Relaxed structures from a DFT study of these cases:
- an O vacancy with added 2 H near the interface of amorphous SiO2 on amorphous InGaZnO4
- an O vacancy near the interface of amorphous SiO2 on amorphous InGaZnO4

They can include metastable forms and reference structures, such as a clean host or a free molecule. Learned potentials proposed many of the starting structures, and made any amorphous part.

A periodic cell (Ga20H2In20O149Si35Zn20, charge +3, net moment 1 μB), relaxed in r2SCAN:
246
Lattice="11 0 0 0 11 0 0 0 26.3236" pbc="T T T"
Si 9.401 10.027 0.158
O 7.732 9.979 0.326
O 4.663 10.136 0.349
O 6.728 1.762 0.396
Zn 0.519 5.607 0.433
Zn 8.812 2.027 0.49
O 1.635 7.28 0.537
O 4.629 3.589 0.617
O 9.975 0.472 0.652
O 1.984 2.296 0.668
O 1.905 10.153 0.72
Ga 6.281 0.042 0.825
O 9.616 5.865 0.871
In 5.473 5.683 0.956
O 10.116 8.904 1.098
O 6.677 7.412 1.156
In 0.943 0.708 1.665
In 8.724 7.438 1.727
Zn 2.913 3.639 1.887
Ga 0.949 8.515 1.87
O 9.098 3.139 2.042
O 1.092 4.606 2.108
Zn 4.451 9.44 2.53
O 4.275 5.428 2.647
O 6.045 10.832 2.652
Ga 10.728 3.498 2.767
O 2.65 8.436 2.836
O 6.02 2.839 3.085
O 10.936 7.31 3.057
O 3.334 10.985 3.106
Zn 7.838 2.409 3.241
O 0.542 10.078 3.178
O 0.413 1.873 3.289
O 8.214 8.541 3.443
In 4.757 1.347 3.641
O 7.022 5.481 3.553
O 3.207 2.861 3.657
Ga 5.457 4.457 3.722
Zn 3.641 6.988 3.679
Zn 0.881 5.772 3.786
Zn 7.483 10.266 3.872
Zn 6.747 7.332 4.128
Ga 2.194 9.931 4.085
O 8.5 0.888 4.212
O 5.103 8.316 4.184
O 10.444 4.389 4.417
In 10.567 0.465 4.694
In 9.903 8.085 4.706
O 2.436 6.069 4.939
In 8.482 4.86 5.035
Ga 2.521 2.071 5.178
O 1.629 0.443 5.397
O 4.878 4.64 5.458
O 8.249 6.879 5.521
O 7.293 3.246 5.579
O 2.586 8.972 5.625
O 4.238 1.459 5.707
O 9.965 9.764 5.856
O 6.85 10.441 5.863
O 0.122 6.86 6.021
Zn 5.021 9.134 6.017
In 7.983 1.403 6.333
O 10.123 1.732 6.345
Zn 10.886 3.511 6.269
Ga 3.223 4.894 6.271
Ga 1.896 7.404 6.346
O 1.9 3.465 6.367
H 7.375 9.791 6.356
Ga 5.81 3.695 6.78
O 9.473 4.653 7.108
O 6.044 7.827 7.088
Ga 7.585 6.932 7.264
In 2.055 10.356 7.277
O 3.111 6.386 7.419
Ga 4.516 0.94 7.548
O 6.126 1.889 7.521
O 6.857 5.149 7.633
Ga 10.369 6.226 7.614
O 4.25 10.084 7.567
Zn 10.341 9.131 7.678
O 4.107 3.875 7.808
O 1.322 8.369 7.952
O 2.74 1.231 8.074
O 9.145 7.559 8.086
Zn 4.864 6.903 8.206
Zn 10.368 1.411 8.389
O 8.481 2.147 8.426
Ga 2.331 2.984 8.378
O 0.268 10.698 8.4
Ga 8.1 4.041 8.572
O 0.618 5.67 8.807
O 0.492 2.975 8.863
Ga 6.732 1.627 9.421
In 2.128 6.985 9.475
O 5.005 0.823 9.624
O 4.071 7.864 9.648
O 6.629 3.473 9.807
Zn 4.804 4.17 9.774
O 6.877 9.24 9.829
Ga 10.777 4.32 9.949
O 9.015 5.017 9.857
In 4.759 9.762 9.889
H 6.828 8.26 9.959
O 3.085 3.132 10.14
Zn 0.889 9.903 10.196
O 6.372 6.583 10.437
O 3.605 5.617 10.532
O 2.789 10.296 10.803
O 10.28 10.774 10.807
O 7.631 0.921 10.862
In 3.132 1.294 11.034
O 1.268 8.156 11.029
In 8.394 9.95 11.111
Ga 7.964 6.013 11.164
O 9.835 2.861 11.398
O 0.604 5.095 11.413
Ga 4.795 6.87 11.371
Zn 2.443 4.374 11.53
O 9.008 7.45 11.669
Ga 10.608 1.218 11.937
In 7.757 2.808 11.866
O 1.308 1.893 12.027
O 4.769 8.695 12.064
O 5.691 2.619 12.275
In 0.118 7.065 12.38
O 7.559 4.803 12.503
Zn 10.682 4.061 12.803
In 2.724 9.097 12.818
O 7.627 9.66 12.996
O 3.61 1.228 13.078
O 4.564 5.891 13.076
O 9.901 0.249 13.398
O 2.194 7.023 13.363
Si 5.122 1.686 13.514
O 2.468 4.322 13.463
Zn 8.519 7.998 13.586
Ga 5.769 9.339 13.591
O 5.928 0.286 13.706
O 10.196 5.707 13.704
O 10.409 8.59 13.668
O 1.356 10.373 13.704
In 5.962 4.401 13.892
Si 3.116 5.78 13.912
Zn 7.881 0.35 14.034
O 8.223 2.276 14.019
In 1.96 2.2 14.071
Si 10.828 10.083 14.126
O 10.856 2.788 14.196
O 6.616 7.819 14.35
O 4.079 9.311 14.552
O 5.1 2.717 14.729
Si 9.452 2.711 15.032
Si 9.745 5.64 15.264
O 3.436 5.762 15.49
O 8.641 6.835 15.468
O 9.09 4.196 15.566
O 6.393 5.409 15.556
Si 6.975 6.869 15.635
O 10.384 10.211 15.687
O 2.107 2.187 16.036
Si 4.028 9.784 16.131
O 0.048 5.845 16.166
O 9.666 1.694 16.26
O 5.398 10.618 16.32
O 7.895 10.869 16.432
O 2.734 10.668 16.472
Si 9.504 0.135 16.675
Si 3.598 5.184 17.016
O 6.566 7.584 17.012
O 4.422 3.816 17.053
Si 2.465 1.126 17.174
O 4.114 8.555 17.16
Si 6.514 0.238 17.288
O 6.311 1.837 17.395
O 2.097 4.99 17.606
Si 0.594 5.578 17.658
Si 4.978 2.609 17.948
Si 5.199 7.597 17.892
O 3.792 1.509 18.037
O 4.447 6.182 17.971
O 1.249 1.022 18.225
O 9.915 10.829 18.189
O 0.607 7.031 18.364
O 10.585 4.587 18.453
O 6.492 10.583 18.773
Si 10.915 0.769 19.071
O 10.037 2.111 19.298
O 5.714 8.126 19.339
O 5.397 3.173 19.413
Si 10.334 3.627 19.73
O 2.643 8.098 19.705
Si 1.18 7.406 19.811
Si 5.873 9.636 19.937
O 3.145 4.099 20.381
O 4.356 10.002 20.392
O 0.304 0.083 20.47
O 0.188 8.448 20.545
O 0.667 3.541 20.627
Si 4.717 3.91 20.66
O 9.108 4.181 20.669
O 1.326 6.065 20.697
O 5.304 5.407 20.91
Si 3.361 8.855 20.95
Si 1.787 4.577 21.085
O 6.72 9.709 21.311
Si 0.637 9.783 21.353
O 2.199 9.628 21.771
O 4.092 7.701 21.858
O 4.918 3.033 22.013
Si 5.03 6.412 22.142
Si 8.812 3.947 22.234
O 7.494 3.069 22.51
O 6.489 6.952 22.571
O 1.955 4.556 22.692
O 10.828 9.889 22.73
O 6.045 0.827 22.796
Si 6.736 10.367 22.806
O 10.136 3.306 22.907
O 8.925 8.051 22.918
Si 6.072 2.42 22.953
O 8.596 5.374 23.073
O 8.314 10.626 23.115
Si 7.913 6.858 23.278
O 4.38 5.501 23.36
Si 9.442 9.523 23.408
Si 2.954 4.899 23.89
O 6.083 9.466 23.981
O 5.75 2.791 24.512
Si 10.586 3.236 24.457
O 0.751 2.129 24.68
O 2.985 3.519 24.788
O 2.363 6.145 24.768
O 7.673 6.867 24.901
O 9.732 9.55 24.997
O 10.926 4.698 25.103
O 2.929 8.902 25.091
O 3.008 0.732 25.186
O 9.145 2.944 25.212
Si 2.23 2.19 25.369
In 8.726 5.068 25.54
In 6.208 8.314 25.62
Si 2.818 7.382 25.707
Si 3.115 10.284 25.946
Si 5.918 3.087 26.083
O 4.383 7.104 26.149
O 6.881 4.41 26.302

A periodic cell (Ga20H2In20O149Si35Zn20, charge +4), relaxed in r2SCAN:
246
Lattice="11 0 0 0 11 0 0 0 26.3236" pbc="T T T"
O 6.819 4.453 0.04
Si 9.388 10.07 0.16
O 4.659 10.178 0.254
O 6.667 1.793 0.438
Zn 0.422 5.69 0.441
O 7.727 10.009 0.351
Zn 8.751 2.059 0.479
O 1.592 7.318 0.542
O 9.948 0.527 0.645
O 4.566 3.638 0.632
O 1.927 2.334 0.657
Ga 6.241 0.044 0.809
O 1.906 10.197 0.768
O 9.524 5.975 0.908
In 5.378 5.736 0.97
O 6.54 7.498 1.131
O 10.099 8.953 1.115
In 0.877 0.773 1.637
In 8.568 7.573 1.657
Zn 2.852 3.668 1.839
Ga 0.958 8.578 1.861
O 9.063 3.188 2.017
O 1.021 4.64 2.095
O 6.01 10.827 2.647
O 4.203 5.517 2.689
Ga 10.644 3.572 2.805
Zn 4.522 9.42 2.76
O 2.691 8.466 2.871
O 5.976 2.903 3.086
O 0.034 7.394 3.11
Zn 7.796 2.505 3.232
O 0.512 10.165 3.162
O 3.367 10.975 3.213
O 0.419 1.968 3.297
O 8.179 8.583 3.435
In 4.745 1.394 3.617
O 3.175 2.881 3.586
O 6.934 5.523 3.645
Ga 5.379 4.513 3.734
Zn 0.892 5.787 3.705
Zn 3.617 7.037 3.834
Zn 7.46 10.318 3.892
O 8.505 0.954 4.117
Ga 2.142 9.941 4.082
Zn 6.8 7.363 4.36
O 5.124 8.307 4.433
O 10.326 4.476 4.453
In 10.527 0.545 4.629
In 9.84 7.962 4.684
O 2.286 6.093 5.01
Ga 2.423 2.094 5.061
In 8.328 4.945 5.196
O 1.569 0.477 5.379
O 4.737 4.616 5.458
O 7.196 3.225 5.592
O 8.298 6.935 5.593
O 2.256 8.965 5.629
O 4.188 1.588 5.69
O 9.746 9.759 5.832
H 8.753 9.895 5.94
O 7.121 10.446 5.899
Zn 10.761 3.523 6.243
Ga 3.062 4.816 6.247
Zn 5.619 9.196 6.249
In 7.9 1.387 6.318
O 10.037 1.725 6.322
O 1.751 3.413 6.271
O 10.978 7.152 6.361
Ga 1.84 7.39 6.468
Ga 5.638 3.555 6.724
O 9.315 4.622 7.178
In 2.053 10.346 7.227
Ga 4.472 0.908 7.44
O 3.11 6.311 7.416
O 6.267 7.813 7.468
O 4.319 10.061 7.506
O 6.034 1.839 7.596
Zn 10.432 8.962 7.676
O 3.887 3.755 7.754
O 6.414 4.882 7.818
Ga 10.129 6.198 7.766
Zn 4.998 6.502 7.947
O 2.755 1.121 8.137
O 1.529 8.413 8.154
O 0.205 10.633 8.229
Zn 10.311 1.349 8.355
O 8.404 2.076 8.419
Ga 2.29 2.878 8.391
O 9.202 7.648 8.476
Ga 7.933 4.004 8.59
O 0.571 5.629 8.771
O 0.477 2.887 8.854
Ga 7.402 7.678 8.864
H 7.442 10.03 8.906
Ga 6.736 1.557 9.503
In 2.23 6.84 9.473
O 4.285 7.681 9.539
Zn 4.84 4.047 9.638
O 7.256 9.432 9.645
O 5.08 0.668 9.771
O 9.014 4.953 9.823
In 4.658 9.649 9.752
Ga 10.794 4.25 9.946
O 6.648 3.37 9.953
O 3.143 3.031 10.125
Zn 0.966 9.76 10.054
O 6.685 6.683 10.346
O 3.753 5.51 10.492
O 10.476 10.834 10.686
O 2.809 10.219 10.751
O 7.751 0.905 10.911
In 3.24 1.204 11.031
O 1.393 8.065 11.019
Ga 4.924 6.836 11.244
Ga 8.151 5.92 11.25
In 8.657 10.06 11.3
O 9.942 2.864 11.393
O 0.722 5.041 11.359
Zn 2.557 4.276 11.51
O 9.153 7.38 11.699
Ga 10.768 1.231 11.904
In 7.859 2.761 11.927
O 1.449 1.915 12.038
O 4.865 8.637 11.973
O 5.788 2.563 12.37
In 0.24 7.001 12.381
O 7.582 4.761 12.523
Zn 10.919 4 12.819
In 2.785 9.056 12.774
O 4.65 5.85 13.006
O 7.707 9.567 13.02
O 3.694 1.086 13.067
O 9.933 0.136 13.226
O 2.55 4.288 13.443
O 2.282 6.993 13.355
Si 5.181 1.579 13.546
Ga 5.826 9.252 13.548
Zn 8.61 7.915 13.603
O 6.012 0.194 13.702
O 10.303 5.63 13.671
O 10.508 8.536 13.653
O 1.415 10.362 13.654
In 5.941 4.299 13.898
Si 3.214 5.752 13.877
O 8.307 2.177 14.034
In 2.103 2.134 14.096
Si 10.89 10.048 14.064
Zn 7.914 0.261 14.162
O 10.938 2.663 14.157
O 6.637 7.725 14.306
O 4.134 9.27 14.5
O 5.047 2.607 14.76
Si 9.543 2.653 15.016
Si 9.816 5.588 15.223
O 8.685 6.77 15.385
O 9.177 4.142 15.517
O 6.465 5.31 15.53
O 3.542 5.717 15.453
Si 7.012 6.785 15.592
O 10.396 10.229 15.603
O 2.108 2.148 16.061
O 0.091 5.831 16.144
Si 4.085 9.754 16.086
O 9.745 1.68 16.276
O 5.445 10.608 16.277
O 2.789 10.638 16.425
O 7.935 10.882 16.38
Si 9.555 0.121 16.655
Si 3.643 5.167 17.003
O 6.628 7.51 16.97
O 4.441 3.785 17.06
O 4.192 8.524 17.108
Si 2.502 1.072 17.179
Si 6.543 0.234 17.263
O 6.341 1.829 17.393
O 2.133 5.008 17.572
Si 0.621 5.572 17.646
Si 5.266 7.567 17.861
O 3.832 1.46 18.03
Si 5 2.583 17.962
O 4.499 6.161 17.951
O 1.295 0.932 18.235
O 9.952 10.784 18.16
O 0.602 7.028 18.341
O 10.617 4.569 18.434
O 6.537 10.561 18.732
Si 10.934 0.739 19.06
O 10.067 2.092 19.242
O 5.776 8.114 19.302
O 5.395 3.146 19.433
Si 10.335 3.607 19.708
O 2.636 8.1 19.664
Si 1.177 7.402 19.789
Si 5.899 9.628 19.903
O 4.37 9.986 20.322
O 3.132 4.078 20.372
O 0.267 0.074 20.479
O 0.19 8.437 20.538
O 0.654 3.523 20.626
O 9.097 4.153 20.637
Si 4.702 3.898 20.669
O 1.328 6.052 20.658
O 5.284 5.398 20.913
Si 3.36 8.863 20.901
Si 1.773 4.566 21.07
O 6.726 9.746 21.284
Si 0.634 9.773 21.349
O 2.208 9.647 21.727
O 4.077 7.71 21.818
O 4.887 3.043 22.038
Si 5.002 6.421 22.129
Si 8.784 3.981 22.211
O 7.463 3.111 22.507
O 6.453 6.977 22.566
O 1.923 4.567 22.678
O 10.842 9.861 22.738
O 6.052 0.857 22.809
Si 6.747 10.401 22.781
O 10.103 3.355 22.91
O 8.895 8.076 22.941
Si 6.056 2.45 22.971
O 8.567 5.413 23.032
O 8.325 10.655 23.091
Si 7.877 6.881 23.273
O 4.333 5.538 23.36
Si 9.439 9.543 23.408
Si 2.904 4.936 23.879
O 6.085 9.487 23.939
O 5.735 2.827 24.537
Si 10.516 3.29 24.465
O 0.683 2.186 24.691
O 2.28 6.183 24.741
O 2.935 3.561 24.793
O 7.611 6.881 24.898
O 9.723 9.596 25.001
O 10.836 4.75 25.138
O 2.859 8.942 25.094
O 2.932 0.765 25.184
O 9.067 2.992 25.208
Si 2.17 2.23 25.354
In 8.656 5.11 25.581
In 6.087 8.33 25.56
Si 2.746 7.413 25.681
Si 3.088 10.322 25.947
Si 5.87 3.125 26.112
O 4.311 7.108 26.097

A periodic cell (Ga20H2In20O149Si35Zn20, charge +4), relaxed in r2SCAN:
246
Lattice="11 0 0 0 11 0 0 0 26.3236" pbc="T T T"
O 6.879 4.458 0.001
O 4.72 10.179 0.146
Si 9.363 10.047 0.163
O 7.674 9.878 0.31
O 6.732 1.789 0.414
Zn 8.887 2.043 0.393
Zn 0.42 5.713 0.511
O 1.546 7.377 0.523
O 9.84 0.482 0.618
O 4.659 3.631 0.59
O 2.084 2.405 0.71
Ga 6.276 0.047 0.768
O 2.058 10.296 0.833
In 5.361 5.701 0.898
O 9.515 5.985 0.943
O 6.459 7.468 1.16
O 10.057 8.947 1.171
In 8.495 7.581 1.608
Ga 0.908 8.652 1.837
Zn 2.98 3.759 1.892
O 9.129 3.157 1.99
O 1.039 4.61 2.135
In 1.829 0.906 2.166
O 6.013 10.701 2.566
O 4.198 5.329 2.662
Zn 4.584 9.28 2.658
Ga 10.704 3.464 2.809
O 2.778 8.352 2.82
Zn 7.811 2.363 3.036
O 5.971 2.683 3.198
O 0.079 7.441 3.154
O 0.696 10.154 3.151
O 3.122 2.459 3.416
O 8.095 8.494 3.439
O 3.454 10.845 3.353
O 0.496 1.942 3.494
O 6.918 5.445 3.625
Ga 5.435 4.355 3.707
Zn 0.814 5.781 3.709
Zn 3.631 6.891 3.788
Zn 7.489 10.259 3.823
In 4.986 1.077 4.029
O 8.521 0.89 4.091
Ga 2.225 9.701 4.111
O 10.323 4.418 4.445
Zn 6.783 7.272 4.41
O 5.097 8.168 4.438
In 10.539 0.395 4.639
In 9.777 7.982 4.659
Ga 2.361 2.03 5.05
O 2.269 6.023 4.99
In 8.335 4.872 5.121
O 4.675 4.509 5.396
O 6.389 10.858 5.438
O 1.574 0.392 5.458
O 8.307 6.849 5.628
O 7.163 3.236 5.654
O 2.468 8.884 5.683
O 4.065 1.666 5.848
O 9.85 9.717 5.754
Zn 5.394 9.234 6.136
In 7.836 1.339 6.208
Zn 10.707 3.404 6.169
Ga 3.035 4.768 6.239
O 9.966 1.636 6.334
O 1.704 3.37 6.274
O 10.973 7.068 6.287
Ga 1.849 7.338 6.414
Ga 5.589 3.536 6.724
O 9.264 4.548 7.163
In 2.036 10.334 7.259
O 3.121 6.286 7.396
O 6.266 7.945 7.446
Zn 10.511 9.008 7.418
O 4.247 10.075 7.546
Ga 4.428 0.93 7.573
O 6.012 1.853 7.603
Ga 10.17 6.081 7.618
O 3.831 3.747 7.764
O 6.324 4.903 7.836
Zn 5.007 6.553 7.87
O 1.46 8.371 8.03
O 2.688 1.107 8.302
O 0.148 10.603 8.318
Zn 10.252 1.332 8.362
O 8.352 2.054 8.437
Ga 2.214 2.894 8.364
Ga 7.877 3.99 8.566
O 9.215 7.531 8.596
O 0.536 5.578 8.729
O 0.422 2.861 8.884
Ga 7.282 7.752 8.909
H 7.679 10.082 8.939
In 2.18 6.843 9.412
Ga 6.71 1.587 9.488
H 9.573 7.503 9.515
O 4.27 7.697 9.505
Zn 4.78 4.102 9.594
O 5.053 0.667 9.683
O 7.487 9.476 9.667
O 8.959 4.898 9.837
In 4.566 9.669 9.769
O 6.576 3.389 9.973
Ga 10.755 4.24 9.955
O 3.069 3.086 10.131
Zn 0.811 9.778 10.053
O 6.64 6.719 10.349
O 3.695 5.551 10.495
O 2.675 10.161 10.669
O 10.535 0.018 10.842
O 1.095 8.004 10.769
In 3.079 1.188 10.856
O 7.65 0.968 10.968
Ga 8.096 5.896 11.232
Ga 4.858 6.889 11.228
O 0.682 5.083 11.341
In 8.706 10.25 11.398
O 9.989 2.889 11.482
Zn 2.503 4.315 11.528
O 9.149 7.345 11.599
In 7.895 2.793 11.956
O 4.877 8.695 11.955
Ga 10.878 1.335 12.157
O 1.61 1.966 12.249
In 0.261 7.073 12.377
O 7.499 4.772 12.509
O 3.971 0.49 12.585
O 5.844 2.538 12.557
In 2.91 9.388 12.821
Zn 10.901 4.111 12.851
O 4.583 5.898 12.982
O 7.692 9.627 13.04
O 2.304 7.221 13.284
O 9.899 0.188 13.358
Si 5.039 1.377 13.421
O 2.391 4.52 13.475
Zn 8.565 7.903 13.512
O 10.428 8.576 13.623
Ga 5.855 9.274 13.563
O 10.286 5.72 13.692
O 1.359 10.392 13.71
In 5.769 4.263 13.789
Si 3.154 5.946 13.862
O 6.026 0.223 13.974
O 8.304 2.246 14.077
O 10.932 2.7 14.137
Si 10.853 10.049 14.135
O 6.621 7.65 14.172
Zn 7.926 0.324 14.276
In 2.162 2.443 14.296
O 4.282 2.423 14.417
O 4.187 9.281 14.56
Si 9.558 2.685 15.046
Si 9.804 5.643 15.248
O 6.409 5.223 15.4
O 3.516 5.866 15.436
O 8.612 6.754 15.381
Si 6.942 6.718 15.486
O 9.241 4.173 15.572
O 10.385 10.174 15.686
Si 4.073 9.754 16.147
O 1.84 2.143 16.225
O 0.067 5.948 16.166
O 9.775 1.672 16.272
O 5.459 10.51 16.44
O 2.809 10.704 16.418
O 7.941 10.923 16.427
Si 9.567 0.127 16.707
O 6.497 7.467 16.828
O 4.404 3.808 16.889
Si 3.624 5.22 16.958
O 4.066 8.485 17.127
Si 6.551 0.274 17.312
Si 2.441 1.077 17.253
O 6.276 1.87 17.28
O 2.119 5.028 17.515
Si 0.621 5.629 17.652
Si 5.216 7.575 17.829
Si 4.962 2.655 17.884
O 3.794 1.548 18.024
O 4.494 6.141 17.963
O 9.935 10.808 18.218
O 1.342 0.792 18.394
O 10.625 4.618 18.433
O 0.653 7.07 18.367
O 6.602 10.701 18.817
Si 10.923 0.733 19.145
O 10.108 2.129 19.231
O 5.827 8.192 19.196
O 5.403 3.28 19.309
Si 10.369 3.644 19.708
O 2.686 8.138 19.685
Si 1.234 7.431 19.817
Si 5.953 9.667 19.9
O 4.426 10.018 20.326
O 3.166 4.059 20.377
O 0.16 0.092 20.593
O 0.698 3.548 20.602
Si 4.748 3.945 20.624
O 0.243 8.457 20.57
O 9.149 4.193 20.652
O 1.4 6.069 20.661
O 5.269 5.463 20.879
Si 3.399 8.919 20.918
Si 1.818 4.574 21.077
O 6.791 9.71 21.273
Si 0.65 9.789 21.406
O 2.244 9.728 21.714
O 4.111 7.766 21.836
O 5.025 3.057 21.95
Si 5.014 6.454 22.129
Si 8.858 3.995 22.232
O 7.578 3.062 22.495
O 6.479 6.966 22.553
O 1.952 4.57 22.682
O 6.12 0.843 22.761
O 10.905 9.797 22.822
Si 6.804 10.378 22.769
Si 6.148 2.436 22.927
O 10.211 3.424 22.912
O 8.925 8.043 22.914
O 8.572 5.404 23.073
O 8.381 10.619 23.106
O 4.348 5.558 23.347
Si 7.886 6.883 23.288
Si 9.474 9.487 23.444
Si 2.919 4.974 23.888
O 6.11 9.461 23.895
O 5.805 2.819 24.487
Si 10.586 3.352 24.481
O 2.282 6.24 24.707
O 0.739 2.251 24.756
O 2.976 3.618 24.816
O 7.611 6.91 24.912
O 9.71 9.461 25.037
O 2.821 8.989 25.081
O 2.985 0.82 25.172
O 9.113 3.055 25.165
O 10.887 4.81 25.168
Si 2.23 2.277 25.403
In 8.701 5.145 25.573
In 6.083 8.377 25.577
Si 2.716 7.462 25.672
Si 3.127 10.365 25.916
Si 5.956 3.114 26.064
O 4.273 7.143 26.111

A periodic cell (Ga20H2In20O149Si35Zn20, charge +4), relaxed in r2SCAN:
246
Lattice="11 0 0 0 11 0 0 0 26.3236" pbc="T T T"
O 4.801 10.242 0.026
Si 9.389 10.045 0.121
O 7.699 9.922 0.251
Zn 8.935 2.058 0.412
O 9.896 0.482 0.545
O 6.772 1.851 0.452
Zn 0.439 5.72 0.457
O 1.492 7.463 0.543
O 4.67 3.675 0.624
Ga 6.34 0.101 0.744
O 2.091 2.484 0.682
In 5.327 5.752 0.893
O 9.545 5.969 0.908
O 2.386 10.459 0.902
O 6.541 7.438 1.094
O 10.028 8.952 1.179
In 8.542 7.528 1.651
Zn 2.942 3.827 1.919
O 9.054 3.187 1.996
Ga 0.782 8.565 1.979
Zn 4.07 9.629 2.05
O 0.99 4.662 2.148
In 1.788 1.017 2.175
O 5.888 10.68 2.482
O 4.167 5.391 2.676
Ga 10.626 3.526 2.806
O 2.66 8.398 2.849
Zn 7.755 2.382 3.06
O 0.655 10.169 3.124
O 5.898 2.671 3.189
O 10.895 7.415 3.239
O 0.368 1.955 3.414
O 3.031 2.511 3.433
O 3.382 10.912 3.411
O 8.036 8.455 3.453
O 6.913 5.394 3.615
Ga 5.379 4.351 3.694
Zn 7.37 10.225 3.741
Zn 0.749 5.784 3.763
Zn 3.585 6.972 3.836
O 8.447 0.838 4.048
In 4.999 1.031 4.048
Zn 6.656 7.229 4.242
Ga 2.162 9.775 4.168
O 10.247 4.464 4.458
In 10.488 0.416 4.602
O 5.007 7.94 4.746
In 9.65 8.008 4.795
O 2.181 6.062 5.039
Ga 2.405 2.039 5.107
In 8.26 4.878 5.208
O 1.552 0.413 5.441
O 4.633 4.478 5.387
O 6.341 10.803 5.396
O 7.138 3.177 5.614
O 8.107 6.886 5.701
O 2.346 8.898 5.721
O 9.794 9.775 5.811
O 4.104 1.669 5.878
Zn 5.274 9.232 6.118
In 7.819 1.281 6.195
Zn 10.707 3.444 6.176
O 9.946 1.67 6.272
O 1.705 3.388 6.275
Ga 3.019 4.795 6.25
O 10.872 7.158 6.439
Ga 1.789 7.345 6.496
Ga 5.55 3.461 6.698
H 7.181 7.347 6.733
O 9.284 4.611 7.168
In 2.045 10.338 7.286
O 3.128 6.301 7.406
O 6.491 7.75 7.409
Zn 10.461 9.064 7.504
Ga 4.448 0.891 7.649
O 6.047 1.784 7.59
O 4.285 10.037 7.587
O 6.369 4.863 7.721
O 3.848 3.752 7.788
Ga 10.159 6.112 7.811
Zn 5.052 6.43 7.902
O 1.49 8.383 8.155
O 2.692 1.102 8.261
Zn 10.253 1.335 8.287
O 0.201 10.638 8.331
O 8.382 2.068 8.393
Ga 2.238 2.878 8.397
Ga 7.888 3.976 8.543
O 9.191 7.607 8.745
O 0.423 2.872 8.828
O 0.582 5.617 8.829
Ga 7.242 7.81 9.11
Ga 6.748 1.545 9.455
In 2.297 6.866 9.454
O 4.44 7.658 9.454
O 5.019 0.736 9.722
Zn 4.786 4.011 9.669
H 9.499 7.538 9.696
O 7.028 9.472 9.749
O 9.001 4.909 9.792
O 6.609 3.381 9.914
In 4.786 9.65 9.866
Ga 10.768 4.18 9.98
Zn 0.934 9.754 10.106
O 3.075 3.05 10.15
O 6.662 6.575 10.41
O 3.711 5.535 10.509
O 2.836 10.171 10.772
O 10.404 10.737 10.794
O 7.686 0.959 10.927
In 3.16 1.186 10.999
O 1.405 8.036 11.004
In 8.479 10.08 11.171
Ga 8.165 5.835 11.259
Ga 4.924 6.792 11.277
O 9.912 2.833 11.402
O 0.679 5.003 11.386
Zn 2.522 4.291 11.533
O 9.217 7.323 11.512
Ga 10.704 1.181 11.945
In 7.823 2.766 11.941
O 1.395 1.85 12.044
O 4.857 8.595 11.975
O 5.756 2.61 12.387
In 0.272 6.977 12.384
O 7.605 4.749 12.575
Zn 10.857 3.993 12.833
In 2.79 9.054 12.784
O 3.676 1.089 13.037
O 4.657 5.818 13.017
O 7.71 9.549 12.982
O 9.922 0.164 13.347
O 2.292 6.98 13.356
Si 5.162 1.573 13.528
O 2.546 4.277 13.459
Zn 8.616 7.911 13.55
Ga 5.847 9.24 13.535
O 6.022 0.196 13.635
O 10.48 8.518 13.614
O 10.262 5.649 13.666
O 1.399 10.317 13.669
Si 3.22 5.735 13.885
In 5.934 4.266 13.953
Zn 7.929 0.263 14.139
In 2.081 2.116 14.09
O 8.287 2.204 14.052
Si 10.873 10.018 14.09
O 10.932 2.679 14.167
O 6.665 7.692 14.26
O 4.161 9.269 14.487
O 5.035 2.558 14.78
Si 9.54 2.653 15.028
Si 9.819 5.595 15.236
O 8.696 6.779 15.402
O 9.197 4.144 15.547
O 6.482 5.311 15.548
O 3.56 5.72 15.455
Si 7.028 6.788 15.582
O 10.416 10.149 15.649
O 2.104 2.165 16.058
O 0.115 5.847 16.128
Si 4.106 9.775 16.068
O 5.469 10.628 16.24
O 9.777 1.65 16.257
O 2.81 10.665 16.385
O 7.953 10.884 16.352
Si 9.574 0.096 16.655
O 6.624 7.546 16.934
Si 3.66 5.182 17.01
O 4.463 3.803 17.065
O 4.201 8.558 17.103
Si 6.566 0.251 17.233
Si 2.514 1.084 17.165
O 6.359 1.845 17.376
O 2.15 5.025 17.574
Si 0.644 5.611 17.638
O 4.512 6.19 17.945
Si 5.276 7.598 17.851
O 3.847 1.471 18.013
Si 5.018 2.592 17.959
O 1.316 0.908 18.226
O 9.946 10.807 18.176
O 0.647 7.081 18.306
O 10.631 4.628 18.437
O 6.571 10.575 18.695
Si 10.951 0.758 19.058
O 10.123 2.137 19.221
O 5.8 8.143 19.285
O 5.414 3.145 19.433
O 2.676 8.195 19.619
Si 10.361 3.651 19.704
Si 1.237 7.458 19.749
Si 5.951 9.657 19.884
O 4.435 10.041 20.324
O 3.143 4.014 20.396
O 0.267 0.104 20.485
O 0.24 8.463 20.529
O 0.663 3.6 20.643
O 9.108 4.169 20.628
O 1.443 6.097 20.586
Si 4.72 3.892 20.676
O 5.242 5.417 20.891
Si 3.398 8.93 20.876
Si 1.815 4.613 21.066
O 6.818 9.786 21.237
Si 0.662 9.803 21.348
O 2.245 9.709 21.705
O 4.104 7.762 21.778
O 4.956 3.063 22.049
Si 5.024 6.471 22.091
Si 8.828 3.989 22.208
O 7.536 3.08 22.51
O 6.507 6.987 22.452
O 1.961 4.695 22.675
O 10.878 9.867 22.744
O 6.104 0.849 22.807
Si 6.793 10.387 22.759
O 10.175 3.413 22.896
O 8.948 8.059 22.858
Si 6.12 2.442 22.972
O 8.576 5.414 23.029
Si 7.899 6.899 23.212
O 8.358 10.617 23.155
O 4.373 5.651 23.375
Si 9.485 9.497 23.415
O 6.076 9.423 23.834
Si 2.926 5.086 23.886
O 5.798 2.814 24.537
Si 10.588 3.391 24.454
O 0.764 2.316 24.723
O 2.299 6.342 24.736
O 2.982 3.734 24.82
O 7.621 6.931 24.835
O 9.758 9.426 25.01
O 3.021 0.936 25.085
O 10.896 4.867 25.101
O 2.775 9.096 25.081
O 9.14 3.092 25.189
Si 2.248 2.38 25.376
In 8.691 5.181 25.53
In 6.162 8.398 25.551
Si 2.686 7.574 25.709
Si 3.203 10.494 25.812
Si 5.971 3.161 26.097
O 4.231 7.295 26.222
O 6.869 4.523 26.306
